Relaxed structures: amorphous SiO2/HfO2 with an oxide layer of 75% Nb and 25% P

Each slab has the added oxide between SiO2 below and HfO2 above. Learned potentials melted, quenched and relaxed it. DFT then relaxed only its middle, for up to 12 steps.

A slab (Hf24Nb6O116P2Si24), relaxed in r2SCAN:
172
Lattice="10.5 0 0 0 10.5 0 0 0 30" pbc="T T F"
O 0.84 8.941 5.239
O 9.098 7.178 5.481
O 3.725 9.862 5.502
O 5.346 7.885 5.558
O 8.989 4.465 5.744
O 6.382 10.398 5.693
O 1.665 0.791 5.806
O 8.192 1.866 5.899
O 4.191 5.452 5.934
Si 2.143 9.735 5.943
O 2.261 3.598 5.97
O 6.791 5.821 5.959
Si 9.937 8.491 6.018
Si 5.168 9.394 6.126
O 8.937 9.77 6.108
Si 8.383 5.905 6.228
Si 7.77 0.373 6.407
Si 5.375 6.476 6.357
Si 1.586 2.216 6.568
Si 9.028 3.075 6.595
O 0.037 2.566 6.774
Si 2.922 4.879 6.762
O 1.899 6.135 7.001
O 2.336 8.826 7.304
O 10.449 7.977 7.472
Si 1.474 7.513 7.781
O 5.347 9.317 7.754
O 8.534 5.994 7.853
O 7.542 0.557 8.002
O 2.355 1.893 7.954
O 5.153 6.781 7.954
O 8.458 3.424 8.093
O 3.437 4.273 8.193
Si 5.214 8.133 8.869
Si 2.932 2.97 9.008
Si 8.52 4.809 8.964
O 1.591 7.428 9.414
Si 8.196 0.641 9.489
O 9.801 0.847 9.741
O 4.203 2.262 9.69
O 7.063 4.494 9.731
O 6.438 7.783 9.843
O 4.1 8.598 9.91
O 1.819 3.343 10.102
O 8.063 9.637 10.07
O 9.56 5.068 10.175
O 7.545 1.884 10.311
Si 7.056 3.33 10.903
Si 1.355 8.039 10.922
Si 7.514 8.357 10.881
O 0.115 9.111 10.899
Si 10.382 0.229 11.142
Si 4.467 1.927 11.247
O 8.301 7.004 11.31
O 4.574 0.312 11.37
Si 3.962 9.303 11.364
O 1.016 1.317 11.596
Si 1.74 2.773 11.622
Si 8.826 5.491 11.615
O 2.393 9.125 11.554
O 5.713 2.859 11.683
O 1.36 6.742 11.926
O 7.922 4.177 12.008
O 3.235 2.44 12.15
O 7.062 9.074 12.246
O 9.399 0.246 12.453
O 1.186 4.003 12.489
O 4.61 8.54 12.624
O 9.774 5.656 12.892
Si 0.882 5.544 12.957
Si 5.973 8.913 13.414
O 5.835 10.385 14.153
Nb 9.642 10.263 14.281
O 6.378 7.717 14.38
O 1.386 5.662 14.486
O 0.869 9.725 14.598
O 8.559 8.9 14.818
O 4.036 2.892 14.938
O 6.613 2.708 15.192
O 9.351 1.217 15.344
O 4.165 6.105 15.312
Nb 5.163 1.13 15.398
O 7.119 5.217 15.423
O 3.49 0.5 15.677
O 9.328 6.494 15.73
Nb 7.666 7.345 15.794
O 3.83 8.487 15.88
Nb 3.833 4.354 15.966
P 6.855 3.903 16.098
Hf 0.513 5.771 16.31
Hf 2.069 9.59 16.251
P 4.343 7.197 16.477
O 10.406 3.889 16.643
O 5.82 7.197 16.838
O 1.269 7.728 16.778
O 5.461 4.104 16.93
O 5.947 0.649 16.968
O 2.359 4.348 17.023
O 0.959 0.63 17.104
Hf 9.881 2.07 17.133
O 7.824 3.553 17.238
O 7.941 8.299 17.332
O 3.532 6.714 17.684
O 8.368 1.212 18.216
O 2.664 9.491 18.327
O 0.73 5.817 18.585
O 8.362 5.926 18.703
Nb 6.78 0.511 18.814
O 2.987 2.252 18.85
Hf 1.772 7.672 18.824
O 0.154 9.097 18.816
O 5.702 9.293 18.826
O 0.433 2.343 18.883
O 5.976 2.324 19.004
Hf 1.684 3.909 19.028
Hf 1.699 0.68 19.106
O 5.926 5.901 19.107
Hf 7.222 7.619 19.146
Hf 7.147 4.231 19.169
O 8.091 9.679 19.695
O 3.432 4.321 20.029
O 3.391 7.558 20.162
Hf 4.436 2.352 20.349
O 8.636 4.052 20.348
Hf 9.753 5.684 20.29
Nb 9.811 9.192 20.432
Hf 4.491 9.306 20.436
O 3.397 0.492 20.453
Hf 4.563 5.889 20.524
O 8.74 7.503 20.575
O 0.524 0.267 20.736
O 5.904 0.547 20.7
O 0.803 4.367 20.743
O 0.704 7.598 20.706
O 5.789 4.055 20.822
O 5.879 7.673 20.84
O 2.398 2.314 22.407
O 7.646 2.325 22.398
O 2.4 5.82 22.405
O 7.65 5.811 22.398
O 2.396 9.316 22.406
O 7.644 9.313 22.398
O 5.12 2.319 22.593
O 10.372 2.319 22.593
O 5.123 5.817 22.591
O 10.375 5.819 22.598
O 5.119 9.319 22.594
O 10.37 9.319 22.592
Hf 0.989 0.568 22.889
Hf 6.236 0.568 22.881
Hf 0.992 4.068 22.889
Hf 6.243 4.068 22.884
Hf 0.991 7.569 22.89
Hf 6.239 7.568 22.88
Hf 3.658 2.316 23.989
Hf 8.905 2.317 23.982
Hf 3.66 5.816 23.987
Hf 8.904 5.815 23.984
Hf 3.654 9.316 23.989
Hf 8.903 9.316 23.981
O 7.613 0.569 24.346
O 2.363 0.567 24.36
O 4.806 0.568 24.413
O 10.053 0.567 24.41
O 2.369 4.069 24.359
O 4.81 4.067 24.411
O 7.616 4.07 24.359
O 10.057 4.066 24.412
O 2.366 7.569 24.362
O 4.808 7.566 24.41
O 7.614 7.565 24.35
O 10.055 7.569 24.414

A slab (Hf24Nb6O116P2Si24), relaxed in r2SCAN:
172
Lattice="10.5 0 0 0 10.5 0 0 0 30" pbc="T T F"
O 9.739 0.756 5.186
O 1.187 9.284 5.315
O 9.006 8.667 5.513
O 8.738 3.546 5.612
O 8.251 6.157 5.597
Si 10.173 9.781 5.772
O 3.973 8.956 5.915
O 6.047 0.08 6.03
O 2.245 6.961 5.972
Si 9.345 2.083 6.096
O 5.645 2.652 6.122
O 3.972 4.904 6.121
O 6.487 8.022 6.184
Si 2.411 8.58 6.187
Si 8.047 7.609 6.311
Si 8.325 4.835 6.534
O 3.032 2.526 6.64
Si 5.438 9.182 6.59
Si 6.451 1.424 6.834
O 0.265 2.458 6.762
Si 4.377 3.445 6.754
Si 2.793 5.747 6.901
O 8.058 1.578 6.957
Si 1.647 2.975 7.395
O 1.712 4.614 7.372
O 6.914 4.845 7.381
O 10.213 9.863 7.393
O 9.506 5.06 7.647
O 2.159 9.079 7.723
O 8.411 7.379 7.919
O 3.34 6.514 8.213
O 5.422 9.258 8.233
O 4.755 3.789 8.314
O 0.404 7.352 8.316
Si 0.667 8.96 8.337
O 5.941 1.275 8.367
Si 9.608 6.411 8.545
O 1.731 2.239 8.824
Si 6.05 4.673 8.762
O 5.645 6.171 9.235
Si 5.83 10.425 9.265
Si 4.152 6.695 9.573
O 0.504 9.489 9.867
O 7.274 10.116 9.943
O 6.819 3.945 9.98
O 9.425 6.048 10.085
O 3.64 8.176 10.073
Si 1.205 2.552 10.312
O 0.688 4.08 10.403
O 4.807 0.054 10.512
O 10.473 1.527 10.538
Si 10.034 4.964 11.12
O 3.847 6.085 11.104
Si 0.098 10.498 11.07
Si 7.655 0.203 11.415
O 7.543 1.811 11.355
O 2.333 2.246 11.434
Si 7.397 3.404 11.388
O 8.864 4.011 11.645
Si 3.462 7.617 11.615
O 9.151 10.161 11.713
Si 4.928 10.085 12.079
O 1.28 0.012 12.206
O 2.033 7.596 12.319
O 0.133 5.761 12.359
O 4.495 8.554 12.437
O 6.503 10.224 12.475
Si 2.392 1.139 12.627
O 6.507 3.851 12.688
O 3.878 0.559 12.841
Si 0.863 6.907 13.19
O 10.336 8.064 13.648
O 2.002 1.914 13.994
O 1.445 6.183 14.514
O 9.168 0.032 14.569
Nb 6.56 3.675 14.588
O 7.49 2.135 14.763
O 1.741 9.707 14.964
O 4.78 3.493 15.091
Nb 0.101 9.257 15.12
O 7.818 4.942 15.302
O 1.352 3.788 15.395
P 1.611 2.273 15.456
O 0.375 1.513 15.835
Nb 8.707 1.048 16.037
O 7.972 8.134 16.165
Nb 1.396 5.562 16.271
O 2.973 7.121 16.329
O 2.795 2 16.398
O 0.134 7.772 16.413
O 7.092 0.531 16.859
O 9.004 2.804 16.874
O 10.189 5.227 16.883
O 6.405 3.772 17.008
Hf 4.377 3.211 17.076
Nb 8.244 4.444 17.139
O 9.668 10.126 17.131
O 2.915 4.649 17.255
Nb 9.02 7.92 17.485
P 2.898 7.571 17.758
O 2.658 9.055 17.957
O 4.68 1.423 18.269
O 8.261 6.239 18.313
O 1.687 6.666 18.309
Hf 6.491 0.35 18.732
O 4.075 7.077 18.685
O 7.96 9.106 18.865
O 0.201 8.652 19.034
Hf 3.234 0.157 19.148
O 1.35 0.955 19.107
O 8.349 1.112 19.148
O 8.086 3.835 19.102
O 4.495 4.037 19.079
O 4.982 9.505 19.181
Hf 10.072 0.061 19.253
O 1.242 3.927 19.334
Hf 2.794 5.149 19.391
Hf 8.05 5.454 20.307
O 6.332 1.637 20.435
O 6.572 6.943 20.549
O 3.259 1.591 20.641
Hf 1.387 2.535 20.65
Hf 4.63 8.081 20.57
Hf 8.266 2.521 20.668
Hf 4.825 2.931 20.695
O 9.503 6.89 20.741
Hf 0.86 7.797 20.682
Hf 7.985 8.433 20.749
O 10.083 1.628 20.82
O 2.624 6.759 20.757
O 2.927 9.355 20.872
O 2.968 4.08 21.201
O 6.514 4.192 21.182
O 9.454 4.23 21.196
O 6.325 9.428 21.215
O 9.812 9.493 21.152
O 1.076 2.983 22.794
O 4.601 2.984 22.797
O 8.089 2.981 22.8
O 1.091 8.234 22.792
O 4.611 8.236 22.79
O 8.101 8.233 22.795
O 1.092 0.262 22.985
O 4.596 0.263 22.983
O 8.095 0.263 22.992
O 1.093 5.509 22.992
O 4.599 5.51 22.993
O 8.095 5.512 22.998
Hf 2.844 4.403 23.277
Hf 6.347 4.397 23.286
Hf 9.841 4.397 23.283
Hf 6.347 9.648 23.273
Hf 9.843 9.648 23.276
Hf 2.845 9.652 23.27
Hf 1.088 1.735 24.377
Hf 4.593 1.734 24.378
Hf 8.091 1.734 24.385
Hf 1.097 6.986 24.378
Hf 4.602 6.989 24.378
Hf 8.099 6.988 24.384
O 2.835 3.033 24.744
O 2.852 8.286 24.741
O 2.842 0.594 24.795
O 6.338 0.588 24.801
O 9.844 0.588 24.803
O 6.341 3.031 24.762
O 9.834 3.031 24.761
O 2.848 5.847 24.801
O 6.346 5.843 24.809
O 9.85 5.841 24.807
O 6.352 8.285 24.753
O 9.848 8.284 24.755

A slab (Hf24Nb6O116P2Si24), relaxed in r2SCAN:
172
Lattice="10.5 0 0 0 10.5 0 0 0 30" pbc="T T F"
O 0.157 7.94 5.349
O 8.508 2.124 5.381
O 2.84 7.321 5.432
O 8 7.351 5.392
O 0.565 1.267 5.536
O 2.162 9.77 5.546
O 5.884 2.443 5.621
O 5.411 6.386 5.596
O 7.429 4.682 5.75
O 9.048 9.944 5.747
O 3.276 1.653 5.752
Si 1.643 8.293 5.929
Si 9.534 1 6.014
Si 9.2 8.319 5.998
Si 7.337 3.072 6.055
Si 6.974 6.236 6.068
Si 1.981 0.748 6.161
Si 3.934 6.487 6.291
O 3.195 5.057 6.516
Si 4.66 1.943 6.571
O 4.979 0.571 7.386
O 1.437 8.235 7.526
O 9.583 1.3 7.618
O 9.196 7.953 7.601
O 7.467 2.858 7.663
O 4.41 3.12 7.66
O 7.012 6.582 7.669
O 4.149 7.168 7.732
O 1.915 0.639 7.807
Si 3.121 4.091 7.804
O 1.792 3.168 7.936
O 7.395 0.229 8.233
Si 8.22 1.629 8.421
Si 5.835 0.018 8.639
Si 8.152 7.243 8.63
Si 1.863 1.843 8.898
O 5.36 9.023 9.005
Si 1.409 8.288 9.106
O 3.137 4.955 9.153
Si 4.301 7.821 9.19
O 8.671 6.022 9.571
O 2.918 8.529 9.641
O 0.896 6.867 9.704
O 7.706 8.395 9.687
O 3.204 1.909 9.839
O 0.438 9.386 9.813
O 8.483 2.135 9.905
O 5.767 0.94 9.957
O 0.672 1.784 9.98
O 4.632 6.647 10.322
Si 3.636 5.351 10.63
Si 8.624 5.756 11.184
O 4.191 3.961 11.299
Si 0.978 6.575 11.304
Si 7.703 8.604 11.301
Si 3.569 2.43 11.353
Si 8.385 2.669 11.425
Si 0.156 9.369 11.418
Si 6.028 0.773 11.542
O 8.039 4.267 11.49
Si 0.738 1.753 11.611
O 2.388 5.837 11.561
O 10.166 5.736 11.72
O 9.072 9.375 11.714
O 7.772 7.032 11.824
O 6.474 9.652 11.756
O 0.875 0.173 12.076
O 4.604 1.39 12.091
O 7.212 1.749 12.076
O 9.841 2.393 12.116
O 2.112 2.456 12.116
O 0.875 8.045 12.065
O 3.596 9.028 12.816
Nb 4.891 8.204 13.92
O 4.404 6.4 14.013
O 6.791 8.258 14.183
Hf 2.275 9.601 14.284
O 9.294 6.738 14.607
O 0.293 10.125 14.639
O 1.722 5.414 14.676
O 2.796 0.842 15.035
O 3.04 3.257 15.012
O 5.175 1.844 15.162
O 1.817 8.007 15.223
Nb 3.674 5.149 15.316
O 4.16 9.002 15.311
P 3.709 1.959 15.504
Nb 0.555 6.613 15.465
Nb 8.125 7.919 15.535
O 8.426 9.966 15.529
O 5.297 4.351 15.767
P 9.934 9.982 15.914
O 10.001 8.468 16.383
O 7.322 7.03 16.835
O 10.37 0.48 16.947
O 3.439 5.945 16.904
O 3.786 2.005 17.077
Nb 5.714 2.902 17.124
O 0.217 5.945 17.061
O 7.079 1.776 17.203
O 6.009 4.441 18.3
O 8.552 10.104 18.743
O 8.87 4.891 18.803
O 1.923 10.202 18.772
O 5.465 10.227 18.807
O 1.794 2.161 18.89
O 1.807 4.944 18.908
O 5.316 7.179 18.907
O 8.889 7.391 18.922
O 1.799 7.467 18.857
Hf 0.146 0.904 19.032
O 8.851 2.033 19.019
O 5.295 2.172 18.957
Hf 3.412 6.249 19.013
Hf 7.213 6.162 19.004
Nb 7.167 0.779 19.233
Hf 3.538 0.896 19.182
Hf 0.078 6.087 19.169
O 3.807 4.708 20.304
Hf 5.337 8.725 20.312
Hf 1.834 8.83 20.331
Hf 1.84 3.536 20.352
Hf 5.456 3.61 20.394
Hf 8.88 3.555 20.35
Hf 8.836 8.766 20.36
O 0.039 9.957 20.435
O 7.09 4.762 20.605
O 3.639 9.93 20.577
O 0.08 4.681 20.667
O 7.097 7.442 20.743
O 7.074 9.991 20.702
O 7.08 2.12 20.77
O 0.137 2.17 20.799
O 3.564 2.164 20.808
O 0.104 7.445 20.819
O 3.555 7.433 20.774
O 1.85 3.314 22.473
O 5.347 3.321 22.47
O 8.848 3.315 22.468
O 1.851 8.562 22.472
O 5.348 8.57 22.468
O 8.845 8.566 22.469
O 1.847 0.785 22.664
O 5.347 0.793 22.663
O 8.849 0.788 22.664
O 1.847 6.035 22.666
O 5.348 6.043 22.669
O 8.848 6.038 22.659
Hf 0.099 1.902 22.954
Hf 3.597 1.905 22.954
Hf 7.098 1.906 22.951
Hf 0.098 7.151 22.951
Hf 3.596 7.154 22.956
Hf 7.098 7.156 22.952
Hf 1.847 4.566 24.058
Hf 5.347 4.569 24.057
Hf 8.847 4.568 24.051
Hf 1.847 9.816 24.056
Hf 5.347 9.819 24.053
Hf 8.846 9.817 24.054
O 0.097 3.272 24.425
O 3.599 3.273 24.429
O 7.098 3.274 24.425
O 0.096 8.522 24.423
O 3.599 8.523 24.429
O 7.098 8.524 24.427
O 0.097 0.463 24.483
O 3.597 0.465 24.48
O 7.096 0.467 24.478
O 0.095 5.714 24.48
O 3.595 5.715 24.484
O 7.1 5.716 24.479

A slab (Hf24Nb6O116P2Si24), relaxed in r2SCAN:
172
Lattice="10.5 0 0 0 10.5 0 0 0 30" pbc="T T F"
O 2.934 7.616 5.105
O 2.021 5.082 5.259
O 2.283 10.496 5.473
O 10.009 3.853 5.624
O 4.697 5.555 5.663
Si 3.159 6.142 5.789
O 1.854 2.555 5.879
O 7.084 4.106 5.88
Si 2.674 8.983 5.987
Si 1.091 3.98 6.057
O 6.705 0.15 6.238
O 4.266 1.364 6.445
O 9.384 10.019 6.434
Si 2.622 1.268 6.457
Si 8.585 3.684 6.47
Si 6.032 5.204 6.553
O 4.204 9.258 6.564
Si 5.177 0.056 6.844
O 8.49 2.088 6.814
O 6.965 6.523 6.807
O 1.292 8.655 6.819
Si 8.154 0.487 6.965
O 9.471 7.399 7.037
Si 10.236 8.835 7.23
O 2.877 6.383 7.376
O 1.141 4.42 7.623
O 8.774 4.814 7.651
Si 8.352 6.4 7.669
O 2.164 1.002 8.017
O 5.543 4.683 8.027
Si 2.068 5.465 8.44
O 5.476 10.496 8.407
O 8.065 0.122 8.543
O 10.206 9.215 8.81
O 3.252 4.378 9.017
O 7.852 6.703 9.159
Si 4.843 4.143 9.338
O 5.794 2.708 9.445
Si 2.553 0.63 9.539
Si 5.274 1.192 9.601
Si 8.909 9.789 9.641
O 3.249 9.656 9.781
O 3.731 1.645 9.888
O 1.533 6.102 9.856
O 5.554 8.072 10.066
Si 7.068 7.478 10.346
O 1.33 1.046 10.489
O 8.035 8.765 10.497
O 5.262 5.039 10.602
Si 4.672 9.323 10.615
O 5.611 0.167 10.811
O 9.403 0.255 10.791
Si 0.023 1.19 11.383
Si 1.782 5.833 11.483
O 9.807 2.592 11.674
O 2.37 4.344 11.749
O 7.092 6.546 11.657
O 4.133 9.062 12.101
O 2.828 6.868 12.206
Nb 6.273 4.864 12.288
O 0.359 6.053 12.283
O 4.862 3.391 12.51
O 7.881 3.927 12.559
O 0.334 0.667 12.905
Si 3.314 3.627 12.88
Si 2.991 8.323 12.919
O 1.469 8.896 12.908
Si 8.878 2.736 13.039
O 2.463 2.325 13.445
O 9.57 8.733 13.646
O 7.986 1.538 13.651
Si 0.335 9.747 13.695
Nb 10.063 6.875 13.827
O 5.954 5.559 13.911
O 3.395 4.679 14.119
O 10.08 2.953 14.166
O 3.455 8.687 14.423
O 8.695 5.946 14.521
Nb 1.122 2.04 14.795
O 0.593 10.409 15.149
O 0.756 7.032 15.18
Hf 6.968 1.538 15.405
O 7.393 3.559 15.4
O 6.815 9.967 15.437
O 1.714 3.617 15.589
Nb 7.097 5.349 15.725
O 6.722 7.465 15.742
O 5.005 1.671 15.9
O 3.72 6.682 15.851
Nb 3.593 4.798 15.967
Si 3.612 8.265 15.95
O 2.579 1.001 16.126
P 6.515 8.811 16.381
O 5.335 4.78 16.507
O 4.941 8.889 16.707
O 0.27 1.883 16.787
P 3.825 1.548 16.912
O 2.411 8.726 16.969
O 7.88 1.427 17.129
O 10.361 5.273 17.082
O 3.468 3.017 17.296
Hf 0.719 7.026 17.335
Hf 0.729 10.469 17.343
O 2.409 5.354 17.427
O 7.816 5.605 17.356
O 10.125 8.786 17.4
Hf 0.892 3.715 17.523
O 7.248 9.011 17.709
O 4.072 0.619 18.069
O 9.699 0.373 18.948
Nb 8.2 1.952 18.891
O 7.328 3.559 18.898
O 9.813 3.442 18.998
O 9.861 6.897 18.998
O 1.884 7.291 18.997
Hf 8.725 8.673 19.138
Hf 3.366 9.041 19.113
O 1.704 10.322 19.101
O 1.801 3.882 19.289
Hf 3.425 5.337 19.347
Hf 8.426 5.255 19.306
O 4.46 7.138 19.26
O 7.457 7.08 19.604
O 7.031 1.042 19.948
O 4.735 4.119 20.093
O 5.013 9.566 20.128
O 10.272 8.872 20.575
Hf 0.806 7.141 20.694
Hf 5.869 7.692 20.714
Hf 0.424 0.312 20.763
Hf 0.517 3.569 20.757
O 1.801 1.925 21.022
O 10.046 5.41 21.04
O 2.328 5.609 20.96
O 2.659 8.622 20.989
O 7.487 9.276 21.011
O 9.62 1.98 21.102
O 7.551 4.818 21.137
Hf 6.044 0.182 21.596
Hf 5.76 4.123 21.799
O 4.897 6.117 21.873
O 6.542 2.266 22.175
O 7.252 7.185 22.318
O 1.695 0.021 22.496
O 5.222 8.713 22.497
O 1.33 3.877 22.621
O 1.549 7.137 22.636
O 9.706 10.496 22.62
Hf 2.906 1.885 22.758
Hf 8.512 1.742 22.91
O 3.954 3.703 22.911
Hf 2.849 5.498 22.936
Hf 8.545 5.565 22.876
O 9.591 7.355 22.874
Hf 3.137 8.922 22.945
O 9.2 3.661 23.115
O 4.133 0.346 23.183
O 7.205 0.158 23.279
Hf 8.208 8.864 23.281
O 6.636 5.077 23.655
Hf 5.762 6.941 23.734
O 3.767 7.088 23.996
Hf 0.513 0.095 24.209
Hf 0.337 3.71 24.315
Hf 0.452 7.248 24.335
O 1.725 1.927 24.421
O 9.721 1.745 24.603
O 1.718 5.352 24.644
O 1.806 8.973 24.575
O 9.742 5.535 24.656
O 7.038 8.068 24.686
O 9.779 9.005 24.759

A slab (Hf24Nb6O116P2Si24), relaxed in r2SCAN:
172
Lattice="10.5 0 0 0 10.5 0 0 0 30" pbc="T T F"
O 0.076 7.246 5.204
O 2.615 6.814 5.38
O 7.717 6.801 5.733
O 3.907 4.44 5.784
O 1.752 9.341 5.845
O 5.443 2.107 5.87
O 6.523 4.466 5.921
O 3.986 0.092 6.03
O 5.176 6.732 6.022
Si 1.427 7.761 5.955
Si 9.23 7.217 6.133
Si 3.738 6.014 6.212
O 6.92 10.473 6.216
Si 5.208 3.607 6.347
O 9.103 8.836 6.319
Si 5.449 0.635 6.55
Si 6.545 5.991 6.489
Si 2.524 10.424 6.777
O 1.488 1.186 7.003
Si 8.323 10.082 6.986
O 9.348 0.839 7.188
O 10.342 3.313 7.217
O 9.539 5.99 7.177
O 1.266 7.563 7.572
Si 0.108 1.765 7.698
O 3.376 6.123 7.797
O 5.057 3.62 7.964
Si 10.142 4.735 7.998
O 6.45 5.825 8.139
O 5.37 0.556 8.169
O 2.964 9.984 8.296
O 7.96 9.428 8.413
O 1.083 5.178 8.608
Si 2.001 6.512 8.568
Si 5.653 4.68 9.027
Si 4.172 0.146 9.175
O 0.461 1.986 9.212
O 9.121 4.498 9.255
Si 8.523 9.596 9.943
O 6.467 3.655 10.03
O 4.462 5.195 10.017
O 2.27 7.239 9.963
O 3.551 1.334 10.1
O 4.758 9.55 10.236
O 9.425 0.384 10.367
O 9.356 8.253 10.352
Si 10.359 1.663 10.649
O 7.216 9.878 10.784
Si 9.203 4.498 10.88
O 9.743 3.013 11.285
O 10.045 5.813 11.287
Si 2.738 1.767 11.444
O 1.173 1.323 11.485
O 2.943 3.387 11.53
Si 3.922 4.7 11.478
Si 5.801 9.571 11.471
Si 2.384 7.367 11.572
Si 9.859 7.382 11.647
Si 6.642 3.633 11.664
O 7.869 4.686 11.789
O 3.097 5.977 12.05
O 0.875 7.741 12.1
O 3.199 8.662 12.13
O 7.096 2.215 12.308
O 5.261 4.238 12.314
O 6.173 8.254 12.381
O 5.554 0.257 12.563
O 3.13 0.926 12.772
O 8.791 7.704 12.817
Si 6.832 0.947 13.348
Si 7.48 8.478 13.358
O 7.812 10.084 13.491
Nb 2.727 9.782 13.651
O 1.015 10.26 14.366
O 2.156 5.307 14.496
O 2.394 7.833 14.462
O 6.842 1.551 14.826
O 7.06 7.771 14.776
O 3.993 10.025 14.903
O 0.143 6.753 15.042
P 1.69 6.671 15.082
O 3.773 2.331 15.301
Nb 3.221 4.049 15.64
Nb 0.298 0.449 16.044
O 9.482 1.748 16.021
O 4.621 4.955 16.242
P 7.175 7.708 16.334
Hf 3.954 0.675 16.584
O 1.869 6.586 16.629
O 8.634 7.366 16.648
Hf 7.522 1.866 16.727
O 1.899 0.885 16.871
O 6.648 3.637 16.919
O 6.275 6.624 16.889
O 6.765 9.059 16.87
O 9.934 9.743 17.044
Nb 10.364 6.49 17.062
O 5.855 0.906 17.247
O 2.306 3.804 17.158
O 9.616 4.855 17.165
O 3.822 9.398 17.508
Nb 5.819 4.923 17.932
O 10.428 7.742 18.529
O 8.298 2.702 18.59
O 7.886 0.381 18.716
O 4.122 5.907 18.733
Hf 5.984 9.832 18.708
O 0.835 5.527 18.844
O 4.066 0.863 18.901
O 4.617 3.547 18.904
O 7.453 5.353 18.925
O 0.76 2.992 19.022
Hf 2.586 4.291 19.138
Hf 9.611 4.12 19.152
Hf 9.397 9.484 19.199
Hf 2.773 9.734 19.215
O 0.801 10.446 19.195
O 7.434 8.435 19.351
O 4.674 8.772 19.856
O 2.281 8.044 20.177
Nb 7.856 1.758 20.314
Hf 0.852 1.582 20.445
Hf 4.547 2.038 20.426
Hf 7.785 6.794 20.4
Hf 0.656 6.909 20.372
Hf 4.125 6.95 20.414
O 2.674 2.865 20.566
O 6.432 2.902 20.622
O 6.137 0.43 20.657
O 9.479 5.522 20.745
O 9.419 0.331 20.832
O 9.444 2.812 20.797
O 9.544 8.11 20.755
O 2.574 0.364 20.941
O 2.499 5.588 20.854
O 5.952 6.113 20.91
O 0.777 1.537 22.531
O 4.268 1.537 22.53
O 7.774 1.532 22.528
O 0.78 6.784 22.512
O 4.263 6.785 22.513
O 7.774 6.779 22.51
O 0.775 4.255 22.724
O 4.275 4.256 22.724
O 7.775 4.25 22.714
O 0.778 9.509 22.714
O 4.274 9.509 22.714
O 7.775 9.505 22.707
Hf 2.526 0.128 23.011
Hf 6.026 0.123 23.006
Hf 9.527 0.122 23.007
Hf 2.525 5.372 23.002
Hf 6.026 5.367 22.998
Hf 9.525 5.366 22.997
Hf 0.775 2.785 24.118
Hf 4.275 2.786 24.117
Hf 7.775 2.783 24.114
Hf 0.777 8.032 24.098
Hf 4.274 8.034 24.099
Hf 7.776 8.031 24.093
O 2.524 1.49 24.493
O 6.026 1.487 24.484
O 9.525 1.485 24.486
O 2.525 3.935 24.537
O 6.029 3.932 24.536
O 9.522 3.93 24.535
O 2.524 6.74 24.477
O 6.024 6.738 24.464
O 9.527 6.735 24.465
O 2.526 9.182 24.53
O 6.027 9.178 24.525
O 9.524 9.176 24.523
